Relaxed crystal structures

TiTe2 (P-3m1), relaxed in r2SCAN+rVV10:
{"group": "P-3m1", "cell": {"a": 3.78, "c": 6.622}, "sites": [["Ti", "1a", 0, 0, 0], ["Te", "2d", "1/3", "2/3", 0.2565]]}

HfTe5 (Cmcm), relaxed in r2SCAN+rVV10:
{"group": "Cmcm", "cell": {"a": 3.997, "b": 14.731, "c": 13.71}, "sites": [["Hf", "4c", 0, 0.184, 0.25], ["Te", "4c", 0, 0.8335, 0.25], ["Te", "8f", 0, 0.2891, 0.0657], ["Te", "8f", 0, 0.4294, 0.6495]]}

Sb2Te (P-3m1), relaxed in r2SCAN+rVV10:
{"group": "P-3m1", "cell": {"a": 4.31, "c": 17.787}, "sites": [["Sb", "2c", 0, 0, 0.3489], ["Sb", "2d", "1/3", "2/3", 0.11], ["Sb", "2d", "1/3", "2/3", 0.4343], ["Te", "1a", 0, 0, 0], ["Te", "2d", "1/3", "2/3", 0.7948]]}
